Relaxed structures: P-1 HfZrO4(101) [baddeleyite (-101)] on P42/mnm RuIn3(101)

2 cells of HfZrO4(101) on 1 of RuIn3(101), with [10-1] along [010]; the film is strained by +4.0% and −2.7% in the plane and −0.2% along its normal. The learned potential PET-MAD placed the film on the substrate, for up to three pairs of terminations. DFT then relaxed up to 6 Å on each side of the interface, with the rest of the substrate held and the rest of the film rigid, and the same atoms of each slab alone.

The interface (20 Hf, 60 In, 80 O, 20 Ru and 20 Zr atoms), relaxed in r2SCAN+rVV10:
200
Lattice="7.0078 0 0 0 10.1042 0 0 0 60.48" pbc="T T F"
In 3.627 2.985 7.85
In 6.034 0.995 8.082
In 4.432 6.129 8.161
Ru 1.068 0.02 9.517
Ru 2.442 4.935 9.451
In 1.055 2.72 9.688
In 2.286 7.779 9.665
In 6.978 5.747 9.854
In 3.545 0.642 10.016
In 5.998 8.731 10.438
In 4.604 3.759 10.687
Ru 4.612 6.532 10.924
Ru 5.908 1.491 10.965
In 1.095 0.244 12.133
In 2.352 5.332 12.092
In 0.009 3.194 12.645
In 3.521 8.262 12.592
In 4.592 1.061 13.174
In 5.92 6.113 13.174
Ru 1.091 4.87 14.366
Ru 2.413 9.923 14.366
In 2.416 2.571 14.742
In 1.088 7.623 14.742
In 0 0.575 15.152
In 3.504 5.627 15.152
In 5.92 3.632 15.562
In 4.592 8.684 15.562
Ru 4.595 1.332 15.938
Ru 5.917 6.384 15.938
In 2.416 0.089 17.131
In 1.088 5.141 17.131
In 3.504 3.005 17.676
In 0 8.057 17.676
In 5.92 0.869 18.222
In 4.592 5.921 18.222
Ru 2.413 4.679 19.414
Ru 1.091 9.731 19.414
In 1.088 2.379 19.79
In 2.416 7.431 19.79
In 3.504 0.383 20.2
In 0 5.435 20.2
In 4.592 3.44 20.611
In 5.92 8.492 20.611
Ru 5.917 1.14 20.986
Ru 4.595 6.192 20.986
In 2.416 4.95 22.179
In 1.088 10.002 22.179
In 0 2.814 22.725
In 3.504 7.866 22.725
In 4.592 0.678 23.27
In 5.92 5.73 23.27
Ru 1.091 4.487 24.463
Ru 2.413 9.539 24.463
In 2.416 2.187 24.838
In 1.088 7.239 24.838
In 0 0.192 25.249
In 3.504 5.244 25.249
In 5.92 3.248 25.659
In 4.592 8.3 25.659
Ru 4.595 0.948 26.035
Ru 5.917 6 26.035
In 1.113 4.742 27.117
In 2.433 9.805 27.302
In 3.448 2.599 27.715
In 0.003 7.728 27.783
In 4.393 5.585 28.198
In 5.861 0.506 28.437
Ru 2.322 4.267 29.392
Ru 1.069 9.364 29.611
In 6.887 5.146 29.755
In 1.055 2.008 29.937
In 2.428 7.104 30.06
In 4.472 3.024 30.5
In 3.47 0 30.662
In 5.754 8.07 30.743
Ru 4.53 5.698 30.974
Ru 5.885 0.927 31.295
In 2.278 4.653 32.083
In 0.897 9.3 32.295
In 6.373 4.618 32.557
O 6.492 2.408 32.916
O 6.656 7.615 33.076
Hf 4.459 6.925 33.588
Hf 4.488 1.778 33.7
O 2.414 3.009 33.746
O 2.344 8.081 33.721
O 2.865 0.595 34.095
Hf 0.905 1.597 34.199
O 2.956 5.732 34.311
Hf 0.941 6.652 34.283
O 5.866 5.8 34.635
O 5.873 0.836 34.784
O 4.684 3.33 34.984
O 4.654 8.4 34.973
Zr 2.7 4.064 35.586
Zr 2.695 9.127 35.561
O 0.577 2.954 35.752
O 0.577 8.008 35.819
O 1.074 0.391 35.973
O 1.033 5.412 36.024
Zr 6.021 9.459 36.142
Zr 6.023 4.415 36.175
O 4.066 0.086 36.708
O 4.094 5.104 36.745
O 2.81 2.615 37.049
O 2.811 7.661 37.032
Hf 0.845 1.862 37.602
Hf 0.844 6.917 37.628
O 5.739 2.921 37.766
O 5.72 7.98 37.775
O 6.295 0.47 37.968
O 6.289 5.533 37.988
Hf 4.185 1.509 38.119
Hf 4.179 6.57 38.12
O 2.213 0.756 38.657
O 2.213 5.809 38.657
O 0.944 3.289 39.029
O 0.944 8.341 39.029
Zr 5.999 4.019 39.605
Zr 5.999 9.07 39.605
O 3.901 2.959 39.774
O 3.901 8.011 39.774
O 4.447 0.403 39.928
O 4.447 5.455 39.928
Zr 2.352 4.4 40.097
Zr 2.352 9.452 40.097
O 0.401 0.077 40.667
O 0.401 5.13 40.667
O 6.141 2.605 41.04
O 6.141 7.657 41.04
Hf 4.176 1.857 41.572
Hf 4.176 6.909 41.572
O 2.063 2.908 41.745
O 2.063 7.96 41.745
O 2.639 0.447 41.919
O 2.639 5.5 41.919
Hf 0.531 1.494 42.09
Hf 0.531 6.546 42.09
O 5.575 0.744 42.617
O 5.575 5.796 42.617
O 4.306 3.276 42.99
O 4.306 8.329 42.99
Zr 2.353 4.006 43.566
Zr 2.353 9.058 43.566
O 0.256 2.946 43.735
O 0.256 7.998 43.735
O 0.801 0.391 43.889
O 0.801 5.443 43.889
Zr 5.715 4.387 44.058
Zr 5.715 9.439 44.058
O 3.763 0.065 44.628
O 3.763 5.117 44.628
O 2.496 2.592 45.001
O 2.496 7.645 45.001
Hf 0.53 1.845 45.533
Hf 0.53 6.897 45.533
O 5.426 2.896 45.706
O 5.426 7.948 45.706
O 6.001 0.435 45.88
O 6.001 5.487 45.88
Hf 3.894 1.482 46.051
Hf 3.894 6.534 46.051
O 1.929 0.732 46.579
O 1.929 5.784 46.579
O 0.661 3.264 46.951
O 0.661 8.316 46.951
Zr 5.73 4.014 47.556
Zr 5.73 9.066 47.556
O 3.602 2.934 47.691
O 3.602 7.986 47.691
O 4.136 0.369 47.834
O 4.136 5.421 47.834
Zr 2.028 4.37 48.013
Zr 2.028 9.422 48.013
O 0.131 0.106 48.582
O 0.131 5.158 48.582
O 5.801 2.627 49.039
O 5.801 7.679 49.039
Hf 3.84 1.817 49.445
Hf 3.84 6.869 49.445
O 1.808 2.834 49.673
O 1.808 7.886 49.673
O 2.372 0.344 49.916
O 2.372 5.396 49.916
Hf 0.213 1.516 50.145
Hf 0.213 6.567 50.145
O 5.226 0.57 50.416
O 5.226 5.622 50.416
O 3.982 2.975 51.055
O 3.982 8.028 51.055
Zr 2.013 4.094 51.482
Zr 2.013 9.146 51.482
O 6.991 2.95 51.656
O 6.991 8.002 51.656
O 0.456 0.323 51.791
Zr 5.339 4.273 51.793
O 0.456 5.375 51.791
Zr 5.339 9.325 51.793
O 3.521 4.75 52.669
O 3.521 9.803 52.669

The strained slab of P-1 HfZrO4(101) [baddeleyite (-101)] alone (20 Hf, 80 O and 20 Zr atoms), relaxed in r2SCAN+rVV10:
120
Lattice="7.0078 0 0 0 10.1042 0 0 0 33.6" pbc="T T F"
O 6.35 2.28 6.969
O 6.35 7.332 6.969
Hf 4.541 1.809 7.815
O 2.431 2.881 7.818
Hf 4.541 6.861 7.815
O 2.431 7.933 7.818
O 2.898 0.478 7.965
O 2.898 5.53 7.965
Hf 0.854 1.634 8.147
Hf 0.854 6.686 8.147
O 5.879 0.522 8.573
O 5.879 5.575 8.573
O 4.659 3.132 9.198
O 4.659 8.184 9.198
Zr 2.667 4.088 9.464
Zr 2.667 9.14 9.464
O 0.531 2.925 9.698
O 0.531 7.977 9.698
O 1.058 0.394 9.929
O 1.058 5.446 9.929
Zr 6.038 4.405 10.18
Zr 6.038 9.457 10.18
O 4.085 0.159 10.598
O 4.085 5.211 10.598
O 2.756 2.669 11.054
O 2.756 7.721 11.054
Hf 0.857 1.876 11.581
Hf 0.857 6.928 11.581
O 5.727 2.915 11.769
O 5.727 7.967 11.769
O 6.298 0.466 11.944
O 6.298 5.518 11.944
Hf 4.144 1.534 12.072
Hf 4.144 6.586 12.072
O 2.2 0.759 12.629
O 2.2 5.811 12.629
O 0.932 3.291 13.002
O 0.932 8.343 13.002
Zr 5.987 4.021 13.578
Zr 5.987 9.073 13.578
O 3.889 2.961 13.746
O 3.889 8.013 13.746
O 4.435 0.406 13.9
O 4.435 5.458 13.9
Zr 2.34 4.402 14.07
Zr 2.34 9.454 14.07
O 0.389 0.08 14.64
O 0.389 5.132 14.64
O 6.129 2.607 15.013
O 6.129 7.659 15.013
Hf 4.164 1.86 15.545
Hf 4.164 6.912 15.545
O 2.051 2.911 15.717
O 2.051 7.963 15.717
O 2.626 0.45 15.891
O 2.626 5.502 15.891
Hf 0.519 1.497 16.063
Hf 0.519 6.549 16.063
O 5.562 0.747 16.59
O 5.562 5.799 16.59
O 4.294 3.279 16.963
O 4.294 8.331 16.963
Zr 2.341 4.008 17.539
Zr 2.341 9.061 17.539
O 0.243 2.949 17.707
O 0.243 8.001 17.707
O 0.789 0.393 17.861
O 0.789 5.445 17.861
Zr 5.702 4.39 18.031
Zr 5.702 9.442 18.031
O 3.751 0.068 18.601
O 3.751 5.12 18.601
O 2.483 2.595 18.974
O 2.483 7.647 18.974
Hf 0.518 1.847 19.506
Hf 0.518 6.899 19.506
O 5.413 2.898 19.679
O 5.413 7.951 19.679
O 5.989 0.437 19.853
O 5.989 5.49 19.853
Hf 3.881 1.484 20.024
Hf 3.881 6.536 20.024
O 1.917 0.734 20.551
O 1.917 5.786 20.551
O 0.648 3.267 20.924
O 0.648 8.319 20.924
Zr 5.718 4.016 21.529
Zr 5.718 9.068 21.529
O 3.589 2.936 21.663
O 3.589 7.988 21.663
O 4.124 0.371 21.806
O 4.124 5.423 21.806
Zr 2.016 4.372 21.986
Zr 2.016 9.425 21.986
O 0.119 0.108 22.555
O 0.119 5.16 22.555
O 5.789 2.63 23.012
O 5.789 7.682 23.012
Hf 3.828 1.82 23.417
Hf 3.828 6.872 23.417
O 1.796 2.837 23.645
O 1.796 7.889 23.645
O 2.36 0.346 23.888
O 2.36 5.398 23.888
Hf 0.2 1.518 24.118
Hf 0.2 6.57 24.118
O 5.214 0.573 24.388
O 5.214 5.625 24.388
O 3.97 2.978 25.028
O 3.97 8.03 25.028
Zr 2 4.097 25.454
Zr 2 9.149 25.454
O 6.979 2.953 25.628
O 6.979 8.005 25.628
O 0.444 0.326 25.763
Zr 5.327 4.276 25.765
O 0.444 5.378 25.763
Zr 5.327 9.328 25.765
O 3.509 4.753 26.642
O 3.509 9.805 26.642

The interface (20 Hf, 60 In, 80 O, 20 Ru and 20 Zr atoms), relaxed in r2SCAN+rVV10:
200
Lattice="7.0078 0 0 0 10.1042 0 0 0 60.48" pbc="T T F"
In 3.627 2.985 7.863
In 6.034 0.995 8.095
In 4.432 6.129 8.173
Ru 1.068 0.02 9.53
Ru 2.442 4.935 9.464
In 1.055 2.72 9.7
In 2.286 7.779 9.678
In 6.978 5.747 9.867
In 3.545 0.642 10.028
In 5.998 8.731 10.45
In 4.604 3.759 10.699
Ru 4.612 6.532 10.937
Ru 5.908 1.491 10.978
In 1.095 0.244 12.146
In 2.352 5.332 12.105
In 3.521 8.262 12.604
In 0.009 3.194 12.657
In 4.592 1.061 13.186
In 5.92 6.113 13.186
Ru 1.091 4.87 14.379
Ru 2.413 9.923 14.379
In 2.416 2.571 14.754
In 1.088 7.623 14.754
In 0 0.575 15.165
In 3.504 5.627 15.165
In 5.92 3.632 15.575
In 4.592 8.684 15.575
Ru 4.595 1.332 15.951
Ru 5.917 6.384 15.951
In 2.416 0.089 17.143
In 1.088 5.141 17.143
In 3.504 3.005 17.689
In 0 8.057 17.689
In 5.92 0.869 18.235
In 4.592 5.921 18.235
Ru 2.413 4.679 19.427
Ru 1.091 9.731 19.427
In 1.088 2.379 19.803
In 2.416 7.431 19.803
In 3.504 0.383 20.213
In 0 5.435 20.213
In 4.592 3.44 20.624
In 5.92 8.492 20.624
Ru 5.917 1.14 20.999
Ru 4.595 6.192 20.999
In 2.416 4.95 22.192
In 1.088 10.002 22.192
In 0 2.814 22.737
In 3.504 7.866 22.737
In 4.592 0.678 23.283
In 5.92 5.73 23.283
Ru 1.091 4.487 24.476
Ru 2.413 9.539 24.476
In 2.416 2.187 24.851
In 1.088 7.239 24.851
In 0 0.192 25.262
In 3.504 5.244 25.262
In 5.92 3.248 25.672
In 4.592 8.3 25.672
Ru 4.595 0.948 26.048
Ru 5.917 6 26.048
In 1.11 4.744 27.129
In 2.433 9.803 27.312
In 3.44 2.598 27.723
In 7.007 7.728 27.795
In 4.389 5.588 28.206
In 5.862 0.51 28.446
Ru 2.319 4.269 29.402
Ru 1.066 9.367 29.617
In 6.883 5.15 29.769
In 1.055 2.011 29.954
In 2.421 7.106 30.066
In 4.487 3.03 30.487
In 3.469 0.01 30.666
In 5.74 8.076 30.747
Ru 4.519 5.701 30.98
Ru 5.893 0.929 31.306
In 2.271 4.636 32.089
In 0.894 9.292 32.292
In 6.35 4.628 32.576
O 6.441 2.404 32.911
O 6.645 7.615 33.068
Zr 4.417 6.947 33.6
Zr 4.449 1.791 33.726
O 2.401 3.026 33.782
O 2.336 8.096 33.754
O 2.812 0.578 34.083
Zr 0.867 1.604 34.207
O 2.918 5.712 34.302
Zr 0.916 6.657 34.302
O 5.838 5.801 34.662
O 5.844 0.845 34.816
O 4.657 3.349 35.027
O 4.632 8.432 35.004
Hf 2.67 4.088 35.599
Hf 2.667 9.156 35.568
O 0.517 2.99 35.763
O 0.512 8.044 35.833
O 1.052 0.392 35.996
O 1.015 5.411 36.056
Hf 5.99 4.435 36.192
Hf 5.986 9.476 36.168
O 4.02 0.107 36.709
O 4.049 5.122 36.748
O 2.762 2.647 37.045
O 2.764 7.694 37.018
Zr 0.804 1.907 37.634
Zr 0.801 6.961 37.662
O 5.718 2.977 37.795
O 5.695 8.036 37.804
O 6.244 0.491 37.973
O 6.237 5.555 37.989
Zr 4.15 1.543 38.126
Zr 4.142 6.602 38.124
O 2.185 0.808 38.702
O 2.185 5.86 38.702
O 0.917 3.333 39.075
O 0.917 8.385 39.075
Hf 5.96 4.081 39.606
Hf 5.96 9.133 39.606
O 3.847 3.029 39.779
O 3.847 8.082 39.779
O 4.422 0.438 39.953
O 4.422 5.49 39.953
Hf 2.315 4.444 40.124
Hf 2.315 9.496 40.124
O 0.35 0.142 40.652
O 0.35 5.194 40.652
O 6.09 2.661 41.024
O 6.09 7.713 41.024
Zr 4.137 1.932 41.601
Zr 4.137 6.984 41.601
O 2.039 2.992 41.769
O 2.039 8.044 41.769
O 2.585 0.495 41.923
O 2.585 5.547 41.923
Zr 0.49 1.55 42.092
Zr 0.49 6.603 42.092
O 5.547 0.821 42.663
O 5.547 5.873 42.663
O 4.279 3.345 43.036
O 4.279 8.397 43.036
Hf 2.314 4.093 43.568
Hf 2.314 9.145 43.568
O 0.201 3.042 43.74
O 0.201 8.094 43.74
O 0.777 0.451 43.914
O 0.777 5.503 43.914
Hf 5.677 4.456 44.086
Hf 5.677 9.508 44.086
O 3.713 0.154 44.613
O 3.713 5.206 44.613
O 2.444 2.674 44.985
O 2.444 7.726 44.985
Zr 0.491 1.944 45.562
Zr 0.491 6.996 45.562
O 5.401 3.004 45.73
O 5.401 8.056 45.73
O 5.947 0.507 45.884
O 5.947 5.559 45.884
Zr 3.852 1.563 46.054
Zr 3.852 6.615 46.054
O 1.901 0.833 46.624
O 1.901 5.885 46.624
O 0.634 3.358 46.997
O 0.634 8.41 46.997
Hf 5.698 4.126 47.562
Hf 5.698 9.178 47.562
O 3.542 3.053 47.69
O 3.542 8.105 47.69
O 4.11 0.455 47.858
O 4.11 5.507 47.858
Hf 1.984 4.47 48.051
Hf 1.984 9.522 48.051
O 0.083 0.212 48.578
O 0.083 5.264 48.578
O 5.752 2.749 49.037
O 5.752 7.802 49.037
Zr 3.8 1.941 49.456
Zr 3.8 6.993 49.456
O 1.776 2.984 49.7
O 1.776 8.036 49.7
O 2.307 0.457 49.93
O 2.307 5.509 49.93
Zr 0.175 1.631 50.166
Zr 0.175 6.684 50.166
O 5.19 0.676 50.442
O 5.19 5.729 50.442
O 3.953 3.098 51.075
O 3.953 8.151 51.075
Hf 1.96 4.227 51.488
Hf 1.96 9.279 51.488
O 6.964 3.105 51.67
O 6.964 8.157 51.67
O 0.427 0.46 51.822
Hf 5.284 4.393 51.814
O 0.427 5.512 51.822
Hf 5.284 9.445 51.814
O 3.483 4.864 52.67
O 3.483 9.916 52.67

The strained slab of P-1 HfZrO4(101) [baddeleyite (-101)] alone (20 Hf, 80 O and 20 Zr atoms), relaxed in r2SCAN+rVV10:
120
Lattice="7.0078 0 0 0 10.1042 0 0 0 33.6" pbc="T T F"
O 6.3 2.275 6.965
O 6.3 7.326 6.965
Zr 4.477 1.811 7.834
Zr 4.478 6.863 7.834
O 2.384 2.888 7.858
O 2.384 7.94 7.858
O 2.84 0.464 7.972
O 2.84 5.516 7.971
Zr 0.801 1.625 8.146
Zr 0.802 6.677 8.146
O 5.842 0.522 8.594
O 5.842 5.574 8.593
O 4.613 3.155 9.217
O 4.613 8.207 9.217
Hf 2.618 4.102 9.487
Hf 2.618 9.154 9.487
O 0.453 2.937 9.715
O 0.453 7.989 9.715
O 1.018 0.371 9.957
O 1.018 5.423 9.957
Hf 5.991 4.406 10.191
Hf 5.992 9.458 10.191
O 4.028 0.167 10.591
O 4.028 5.219 10.591
O 2.698 2.694 11.051
O 2.698 7.746 11.051
Zr 0.799 1.903 11.613
Zr 0.799 6.955 11.613
O 5.692 2.956 11.796
O 5.692 8.008 11.796
O 6.228 0.473 11.943
O 6.227 5.525 11.943
Zr 4.101 1.55 12.077
Zr 4.101 6.602 12.076
O 2.162 0.795 12.672
O 2.162 5.847 12.672
O 0.894 3.32 13.045
O 0.894 8.372 13.045
Hf 5.937 4.067 13.577
Hf 5.937 9.119 13.577
O 3.824 3.016 13.75
O 3.824 8.068 13.75
O 4.4 0.425 13.924
O 4.4 5.477 13.924
Hf 2.292 4.43 14.095
Hf 2.292 9.482 14.095
O 0.328 0.128 14.623
O 0.328 5.181 14.623
O 6.067 2.648 14.995
O 6.067 7.7 14.995
Zr 4.114 1.918 15.572
Zr 4.114 6.97 15.572
O 2.017 2.978 15.74
O 2.017 8.03 15.74
O 2.562 0.481 15.894
O 2.562 5.534 15.894
Zr 0.468 1.537 16.063
Zr 0.468 6.589 16.063
O 5.524 0.807 16.633
O 5.524 5.859 16.633
O 4.257 3.332 17.006
O 4.257 8.384 17.006
Hf 2.291 4.08 17.538
Hf 2.291 9.132 17.538
O 0.179 3.028 17.711
O 0.179 8.081 17.711
O 0.754 0.437 17.885
O 0.754 5.489 17.885
Hf 5.655 4.443 18.056
Hf 5.655 9.495 18.056
O 3.69 0.141 18.584
O 3.69 5.193 18.584
O 2.422 2.66 18.956
O 2.422 7.713 18.956
Zr 0.469 1.931 19.533
Zr 0.469 6.983 19.533
O 5.379 2.991 19.701
O 5.379 8.043 19.701
O 5.924 0.494 19.855
O 5.924 5.546 19.855
Zr 3.83 1.55 20.024
Zr 3.83 6.602 20.024
O 1.879 0.82 20.595
O 1.879 5.872 20.595
O 0.611 3.344 20.968
O 0.611 8.396 20.968
Hf 5.676 4.113 21.532
Hf 5.676 9.165 21.532
O 3.519 3.04 21.661
O 3.519 8.092 21.661
O 4.087 0.441 21.829
O 4.087 5.493 21.829
Hf 1.961 4.456 22.021
Hf 1.961 9.508 22.021
O 0.06 0.198 22.548
O 0.06 5.25 22.548
O 5.729 2.736 23.008
O 5.729 7.788 23.008
Zr 3.777 1.927 23.427
Zr 3.777 6.979 23.427
O 1.753 2.971 23.671
O 1.753 8.023 23.671
O 2.285 0.443 23.901
O 2.285 5.495 23.901
Zr 0.152 1.618 24.137
Zr 0.152 6.67 24.137
O 5.168 0.663 24.413
O 5.168 5.715 24.413
O 3.93 3.085 25.045
O 3.93 8.137 25.045
Hf 1.937 4.213 25.459
Hf 1.937 9.265 25.459
O 6.941 3.092 25.64
O 6.941 8.144 25.64
O 0.404 0.446 25.793
Hf 5.261 4.38 25.785
O 0.404 5.499 25.793
Hf 5.261 9.432 25.785
O 3.461 4.851 26.641
O 3.461 9.902 26.641

The interface (20 Hf, 60 In, 80 O, 20 Ru and 20 Zr atoms), relaxed in r2SCAN+rVV10:
200
Lattice="7.0078 0 0 0 10.1042 0 0 0 60.48" pbc="T T F"
In 3.357 6.282 7.43
In 4.979 9.198 7.632
In 5.728 3.962 7.808
Ru 5.852 6.692 8.122
Ru 4.493 1.638 8.15
In 1.038 5.576 9.166
In 2.539 0.407 9.27
In 3.231 3.423 9.542
In 0.18 8.453 9.579
In 5.95 1.221 10.193
In 4.596 6.292 10.319
Ru 1.103 10.091 11.442
Ru 2.381 5.044 11.467
In 1.066 2.76 11.813
In 2.394 7.805 11.83
In 3.517 0.776 12.242
In 6.991 5.804 12.239
In 4.562 3.777 12.584
In 5.931 8.844 12.605
Ru 5.917 1.524 13.006
Ru 4.595 6.576 13.006
In 1.088 0.281 14.199
In 2.416 5.333 14.199
In 0 3.197 14.744
In 3.504 8.249 14.744
In 4.592 1.061 15.29
In 5.92 6.113 15.29
Ru 1.091 4.87 16.483
Ru 2.413 9.923 16.483
In 2.416 2.571 16.858
In 1.088 7.623 16.858
In 0 0.575 17.269
In 3.504 5.627 17.269
In 5.92 3.632 17.679
In 4.592 8.684 17.679
Ru 4.595 1.332 18.055
Ru 5.917 6.384 18.055
In 2.416 0.089 19.247
In 1.088 5.141 19.247
In 3.504 3.005 19.793
In 0 8.057 19.793
In 5.92 0.869 20.339
In 4.592 5.921 20.339
Ru 2.413 4.679 21.531
Ru 1.091 9.731 21.531
In 1.088 2.379 21.907
In 2.416 7.431 21.907
In 3.504 0.383 22.317
In 0 5.435 22.317
In 4.592 3.44 22.727
In 5.92 8.492 22.727
Ru 5.917 1.14 23.103
Ru 4.595 6.192 23.103
In 2.416 4.95 24.296
In 1.088 10.002 24.296
In 0 2.814 24.841
In 3.504 7.866 24.841
In 4.592 0.678 25.387
In 5.92 5.73 25.387
Ru 1.091 4.487 26.579
Ru 2.413 9.539 26.579
In 2.423 2.179 27.032
In 1.081 7.26 26.996
In 0.021 0.158 27.329
In 3.512 5.217 27.265
In 5.934 3.23 27.721
In 4.578 8.299 27.735
Ru 4.612 0.914 28.117
Ru 5.903 6.008 28.141
In 1.132 4.824 29.298
In 2.474 9.754 29.459
In 3.857 2.595 29.982
In 6.735 7.661 30.006
In 6.116 0.6 30.308
In 4.442 5.504 30.274
In 6.774 3.399 31.515
Ru 2.459 4.276 31.524
Ru 0.921 9.325 31.623
In 2.072 6.948 31.965
In 2.068 1.592 32.085
O 6.588 9.069 33.365
O 6.436 3.962 33.481
Hf 1.529 4.563 34.176
Hf 1.614 9.563 34.214
O 3.205 0.846 34.336
O 3.549 3.482 34.269
O 3.602 8.518 34.345
O 3.134 5.886 34.48
Hf 5.206 9.768 34.604
Hf 5.054 4.776 34.675
O 0.066 5.801 34.934
O 0.132 0.697 34.999
O 1.336 3.129 35.518
O 1.352 8.154 35.57
Zr 3.331 2.275 35.939
Zr 3.335 7.346 35.999
O 5.443 3.426 36.172
O 5.501 8.476 36.176
O 4.948 0.908 36.383
O 4.946 5.973 36.433
Zr 6.984 1.931 36.562
Zr 6.997 6.969 36.58
O 1.936 1.111 37.01
O 1.917 6.158 37.042
O 3.23 3.676 37.49
O 3.243 8.739 37.521
Hf 5.166 4.469 38.04
Hf 5.18 9.528 38.03
O 0.293 3.409 38.196
O 0.295 8.468 38.208
O 6.744 0.82 38.374
O 6.737 5.859 38.391
Hf 1.845 4.807 38.528
Hf 1.848 9.873 38.525
O 3.81 0.531 39.071
O 3.81 5.583 39.071
O 5.078 3.051 39.444
O 5.078 8.103 39.444
Zr 0.023 2.321 40.02
Zr 0.023 7.373 40.02
O 2.121 3.381 40.189
O 2.121 8.433 40.189
O 1.575 0.884 40.343
O 1.575 5.936 40.343
Zr 3.67 1.94 40.512
Zr 3.67 6.992 40.512
O 5.621 1.21 41.082
O 5.621 6.262 41.082
O 6.889 3.735 41.455
O 6.889 8.787 41.455
Hf 1.846 4.483 41.987
Hf 1.846 9.535 41.987
O 3.959 3.431 42.16
O 3.959 8.483 42.16
O 3.384 0.84 42.334
O 3.384 5.892 42.334
Hf 5.491 4.846 42.505
Hf 5.491 9.898 42.505
O 0.448 0.544 43.032
O 0.448 5.596 43.032
O 1.716 3.063 43.405
O 1.716 8.115 43.405
Zr 3.669 2.334 43.981
Zr 3.669 7.386 43.981
O 5.767 3.393 44.15
O 5.767 8.446 44.15
O 5.221 0.897 44.304
O 5.221 5.949 44.304
Zr 0.308 1.952 44.473
Zr 0.308 7.005 44.473
O 2.259 1.223 45.043
O 2.259 6.275 45.043
O 3.526 3.747 45.416
O 3.526 8.799 45.416
Hf 5.492 4.495 45.948
Hf 5.492 9.547 45.948
O 0.597 3.444 46.121
O 0.597 8.496 46.121
O 0.021 0.853 46.295
O 0.021 5.905 46.295
Hf 2.128 4.858 46.466
Hf 2.128 9.91 46.466
O 4.093 0.556 46.993
O 4.093 5.608 46.993
O 5.361 3.076 47.366
O 5.361 8.128 47.366
Zr 0.292 2.326 47.971
Zr 0.292 7.378 47.971
O 2.42 3.406 48.106
O 2.42 8.458 48.106
O 1.886 0.919 48.248
O 1.886 5.971 48.248
Zr 3.994 1.97 48.428
Zr 3.994 7.022 48.428
O 5.891 1.182 48.997
O 5.891 6.234 48.997
O 0.221 3.713 49.454
O 0.221 8.765 49.454
Hf 2.182 4.523 49.859
Hf 2.182 9.575 49.859
O 4.214 3.505 50.087
O 4.214 8.557 50.087
O 3.65 0.944 50.33
O 3.65 5.996 50.33
Hf 5.81 4.824 50.56
Hf 5.81 9.876 50.56
O 0.796 0.717 50.831
O 0.796 5.769 50.831
O 2.04 3.364 51.47
O 2.04 8.416 51.47
Zr 4.01 2.246 51.896
Zr 4.01 7.298 51.896
O 6.039 3.389 52.07
O 6.039 8.441 52.07
O 5.566 0.964 52.205
Zr 0.683 2.066 52.208
O 5.566 6.016 52.205
Zr 0.683 7.118 52.208
O 2.501 1.589 53.084
O 2.501 6.641 53.084
